Relaxed structures: I41/amd Sn(101) on Pnma ZrPtGe(001)

4 cells of Sn(101) on 3 of ZrPtGe(001), with [10-1] along [100]; the film is strained by +2.2% and +0.4% in the plane and −0.9% along its normal. The learned potential PET-MAD placed the film on the substrate, for up to three pairs of terminations. DFT then relaxed up to 6 Å on each side of the interface, with the rest of the substrate held and the rest of the film rigid, and the same atoms of each slab alone.

The interface (Ge18Pt18Sn40Zr18), relaxed in r2SCAN+rVV10:
94
Lattice="0 6.6766 0 -11.9323 0 0 0 0 38.4" pbc="T T F"
Ge -10.94 1.614 7.351
Ge -6.962 1.614 7.351
Ge -2.985 1.614 7.351
Zr -8.955 3.359 8.003
Zr -4.978 3.359 8.003
Zr -1 3.359 8.003
Zr -8.952 0.261 8.792
Zr -4.975 0.261 8.792
Zr -0.997 0.261 8.792
Ge -10.941 5.024 9.085
Ge -6.964 5.024 9.085
Ge -2.986 5.024 9.085
Pt -10.938 2.379 9.867
Pt -6.96 2.379 9.867
Pt -2.983 2.379 9.867
Pt -8.949 4.326 10.723
Pt -4.972 4.326 10.723
Pt -0.994 4.326 10.723
Ge -8.949 1.68 11.193
Ge -4.972 1.68 11.193
Ge -0.994 1.68 11.193
Zr -10.939 6.441 11.597
Zr -6.962 6.441 11.597
Zr -2.984 6.441 11.597
Zr -10.938 3.157 12.683
Zr -6.96 3.157 12.683
Zr -2.983 3.157 12.683
Ge -0.995 5.072 13.128
Ge -8.949 5.053 13.157
Ge -4.973 5.053 13.157
Pt -8.94 0.943 13.592
Pt -4.981 0.943 13.592
Pt -0.994 0.95 13.596
Pt -10.944 5.689 14.6
Pt -6.961 5.705 14.587
Pt -2.977 5.689 14.598
Ge -10.936 1.586 14.969
Ge -6.96 1.604 14.994
Ge -2.985 1.586 14.969
Zr -0.994 3.52 15.402
Zr -8.986 3.495 15.468
Zr -4.935 3.494 15.467
Zr -8.958 0.231 16.594
Zr -4.962 0.231 16.594
Zr -0.994 0.199 16.604
Ge -6.959 4.903 16.949
Ge -10.849 5.023 17.076
Ge -3.071 5.023 17.073
Pt -11.045 2.33 17.317
Pt -2.873 2.329 17.316
Pt -6.96 2.325 17.36
Pt -0.994 4.314 18.074
Pt -8.904 4.209 18.41
Pt -5.014 4.208 18.41
Sn -6.958 6.601 19.219
Sn -9.498 1.68 19.357
Sn -4.419 1.679 19.357
Sn -0.992 2.009 19.373
Sn -6.958 3.312 20.109
Sn -0.989 5.92 20.208
Sn -10.169 5.08 20.558
Sn -3.742 5.079 20.555
Sn -9.879 0.872 22.245
Sn -4.031 0.872 22.245
Sn -0.987 3.369 22.178
Sn -6.955 0.629 22.791
Sn -6.953 4.38 22.809
Sn -0.989 0.326 23.076
Sn -9.913 3.722 23.149
Sn -3.993 3.722 23.148
Sn -6.954 2.577 25.193
Sn -0.988 2.577 25.193
Sn -9.937 5.915 25.193
Sn -3.971 5.915 25.193
Sn -9.939 2.216 25.824
Sn -3.973 2.216 25.824
Sn -6.956 5.554 25.824
Sn -0.99 5.554 25.824
Sn -6.956 0.955 28.136
Sn -0.99 0.955 28.136
Sn -9.939 4.293 28.136
Sn -3.973 4.293 28.136
Sn -9.937 0.677 28.51
Sn -3.971 0.677 28.51
Sn -6.954 4.015 28.51
Sn -0.988 4.015 28.51
Sn -9.931 2.681 30.807
Sn -3.965 2.681 30.807
Sn -6.948 6.019 30.807
Sn -0.982 6.019 30.807
Sn -6.95 2.316 31.083
Sn -0.984 2.316 31.083
Sn -9.933 5.655 31.083
Sn -3.967 5.655 31.083

The strained slab of I41/amd Sn(101) alone (Sn40), relaxed in r2SCAN+rVV10:
40
Lattice="0 6.6766 0 -11.9323 0 0 0 0 25.6" pbc="T T F"
Sn -9.927 2.555 7.335
Sn -3.961 2.555 7.335
Sn -6.943 5.893 7.335
Sn -0.977 5.893 7.335
Sn -6.943 2.162 7.507
Sn -0.977 2.162 7.507
Sn -9.926 5.5 7.506
Sn -3.96 5.5 7.507
Sn -9.928 0.776 9.829
Sn -3.962 0.776 9.83
Sn -6.945 4.114 9.829
Sn -0.979 4.114 9.829
Sn -6.945 0.532 10.213
Sn -0.978 0.532 10.213
Sn -9.928 3.87 10.213
Sn -3.962 3.87 10.213
Sn -6.947 2.586 12.481
Sn -0.981 2.586 12.481
Sn -9.93 5.925 12.481
Sn -3.964 5.925 12.481
Sn -9.932 2.225 13.112
Sn -3.966 2.225 13.112
Sn -6.949 5.563 13.112
Sn -0.983 5.563 13.112
Sn -6.949 0.964 15.423
Sn -0.983 0.964 15.423
Sn -9.932 4.302 15.423
Sn -3.966 4.302 15.423
Sn -9.93 0.686 15.798
Sn -3.964 0.686 15.798
Sn -6.947 4.024 15.798
Sn -0.981 4.024 15.798
Sn -9.924 2.69 18.095
Sn -3.958 2.69 18.095
Sn -6.941 6.028 18.095
Sn -0.975 6.028 18.095
Sn -6.943 2.325 18.371
Sn -0.977 2.325 18.371
Sn -9.926 5.664 18.371
Sn -3.96 5.664 18.371

The interface (Ge18Pt18Sn40Zr18), relaxed in r2SCAN+rVV10:
94
Lattice="0 6.6766 0 -11.9323 0 0 0 0 38.4" pbc="T T F"
Ge -10.943 1.685 7.518
Ge -6.966 1.685 7.518
Ge -2.988 1.685 7.518
Pt -10.938 5.768 7.515
Pt -6.961 5.768 7.515
Pt -2.983 5.768 7.515
Zr -8.954 3.506 8.177
Zr -4.977 3.506 8.177
Zr -0.999 3.506 8.177
Zr -8.954 0.283 9.071
Zr -4.976 0.283 9.071
Zr -0.999 0.283 9.071
Ge -10.94 4.923 9.773
Ge -6.963 4.923 9.773
Ge -2.985 4.923 9.773
Pt -10.938 2.354 10.101
Pt -6.961 2.354 10.101
Pt -2.983 2.354 10.101
Pt -8.949 4.282 11.107
Pt -4.971 4.282 11.107
Pt -0.994 4.282 11.107
Ge -8.95 1.703 11.528
Ge -4.972 1.703 11.528
Ge -0.995 1.703 11.528
Zr -10.939 6.505 12.01
Zr -6.962 6.505 12.01
Zr -2.984 6.505 12.01
Zr -2.983 3.159 13.033
Zr -10.927 3.132 13.083
Zr -6.971 3.133 13.084
Ge -8.949 5.033 13.533
Ge -4.999 5.036 13.51
Ge -0.967 5.033 13.514
Pt -8.948 0.96 13.98
Pt -5.001 0.977 13.952
Pt -0.965 0.976 13.953
Pt -6.97 5.719 14.95
Pt -2.983 5.698 14.858
Pt -10.927 5.719 14.951
Ge -2.984 1.605 15.296
Ge -10.916 1.598 15.427
Ge -6.979 1.597 15.428
Zr -4.969 3.515 15.843
Zr -8.945 3.547 15.906
Zr -1.001 3.507 15.853
Zr -4.903 0.101 16.81
Zr -1.062 0.105 16.81
Zr -8.947 0.132 17.021
Ge -2.985 4.83 17.282
Ge -10.973 4.851 17.351
Ge -6.922 4.854 17.354
Pt -2.996 2.293 17.721
Pt -11.033 2.295 17.835
Pt -6.821 2.294 17.836
Sn -11.566 0.088 19.428
Sn -6.301 0.088 19.44
Sn -2.964 0.085 19.39
Sn -8.925 2.776 19.459
Sn -2.935 3.712 20.043
Sn -5.767 3.145 20.185
Sn -0.111 3.148 20.207
Sn -8.935 5.765 20.229
Sn -2.952 1.335 22.207
Sn -8.921 1.612 22.227
Sn -11.909 5.056 22.525
Sn -5.929 5.053 22.512
Sn -11.876 1.373 22.673
Sn -5.962 1.378 22.657
Sn -8.916 4.572 22.939
Sn -2.955 4.452 23.006
Sn -11.896 3.318 25.056
Sn -5.93 3.318 25.056
Sn -8.913 6.657 25.056
Sn -2.947 6.657 25.056
Sn -8.915 2.957 25.687
Sn -2.949 2.957 25.687
Sn -11.898 6.295 25.687
Sn -5.932 6.295 25.687
Sn -11.898 1.696 27.998
Sn -5.932 1.696 27.998
Sn -8.915 5.034 27.998
Sn -2.949 5.034 27.998
Sn -8.913 1.418 28.373
Sn -2.947 1.418 28.373
Sn -11.896 4.756 28.373
Sn -5.93 4.756 28.373
Sn -11.89 0.084 30.67
Sn -5.924 0.084 30.67
Sn -8.907 3.422 30.67
Sn -2.941 3.422 30.67
Sn -11.892 3.058 30.946
Sn -5.926 3.058 30.946
Sn -8.909 6.396 30.946
Sn -2.943 6.396 30.946

The interface (Ge18Pt18Sn40Zr18), relaxed in r2SCAN+rVV10:
94
Lattice="0 6.6766 0 -11.9323 0 0 0 0 38.4" pbc="T T F"
Pt -8.949 0.665 7.379
Pt -4.971 0.665 7.379
Pt -0.994 0.665 7.379
Ge -10.938 1.848 7.984
Ge -6.961 1.848 7.984
Ge -2.983 1.848 7.984
Pt -10.937 5.584 8.182
Pt -6.96 5.584 8.182
Pt -2.982 5.584 8.182
Zr -8.948 3.595 8.765
Zr -4.971 3.595 8.765
Zr -0.993 3.595 8.765
Zr -8.951 0.109 9.918
Zr -4.974 0.109 9.918
Zr -0.996 0.109 9.918
Ge -10.938 4.817 10.489
Ge -6.96 4.817 10.489
Ge -2.983 4.817 10.489
Pt -10.934 2.219 10.623
Pt -6.957 2.219 10.623
Pt -2.979 2.219 10.623
Pt -8.947 4.268 11.82
Pt -4.97 4.268 11.82
Pt -0.992 4.268 11.82
Ge -8.948 1.726 12.207
Ge -4.97 1.726 12.207
Ge -0.993 1.726 12.207
Zr -10.93 6.491 12.707
Zr -6.964 6.491 12.707
Zr -2.981 6.497 12.702
Zr -2.981 3.106 13.747
Zr -10.933 3.084 13.777
Zr -6.958 3.082 13.783
Ge -8.945 4.994 14.234
Ge -4.966 5.001 14.203
Ge -0.996 4.998 14.2
Pt -8.939 0.964 14.641
Pt -4.995 0.961 14.643
Pt -0.969 0.961 14.646
Pt -2.978 5.711 15.549
Pt -10.953 5.687 15.55
Pt -6.941 5.687 15.557
Ge -2.981 1.578 16.11
Ge -10.926 1.576 16.205
Ge -6.957 1.579 16.226
Zr -4.979 3.499 16.535
Zr -0.976 3.494 16.529
Zr -8.941 3.487 16.597
Zr -8.947 0.056 17.467
Zr -4.935 0.132 17.57
Zr -1.009 0.131 17.575
Ge -10.964 4.847 17.942
Ge -2.973 4.804 17.887
Ge -6.918 4.86 17.967
Sn -2.925 2.282 19.001
Sn -11.741 2.509 19.425
Sn -5.973 2.527 19.465
Sn -8.854 2.24 19.615
Sn -2.861 5.988 20.328
Sn -11.768 6.279 20.318
Sn -8.812 5.938 20.445
Sn -5.865 6.287 20.384
Sn -11.891 3.904 22.19
Sn -5.777 3.907 22.201
Sn -2.869 1.331 22.59
Sn -8.833 1.385 22.575
Sn -8.835 4.316 22.933
Sn -2.864 4.264 22.954
Sn -11.782 0.852 23.104
Sn -5.883 0.854 23.123
Sn -11.825 3.024 25.197
Sn -5.859 3.024 25.197
Sn -8.842 6.363 25.197
Sn -2.876 6.363 25.197
Sn -8.844 2.663 25.828
Sn -2.877 2.663 25.828
Sn -11.827 6.002 25.828
Sn -5.86 6.002 25.828
Sn -11.826 1.402 28.14
Sn -5.86 1.402 28.14
Sn -8.843 4.74 28.14
Sn -2.877 4.74 28.14
Sn -8.842 1.124 28.515
Sn -2.876 1.124 28.515
Sn -11.825 4.462 28.515
Sn -5.859 4.462 28.515
Sn -8.835 3.128 30.811
Sn -2.869 3.128 30.811
Sn -11.819 6.466 30.811
Sn -5.852 6.466 30.811
Sn -11.821 2.763 31.088
Sn -5.854 2.763 31.088
Sn -8.838 6.102 31.088
Sn -2.871 6.102 31.088
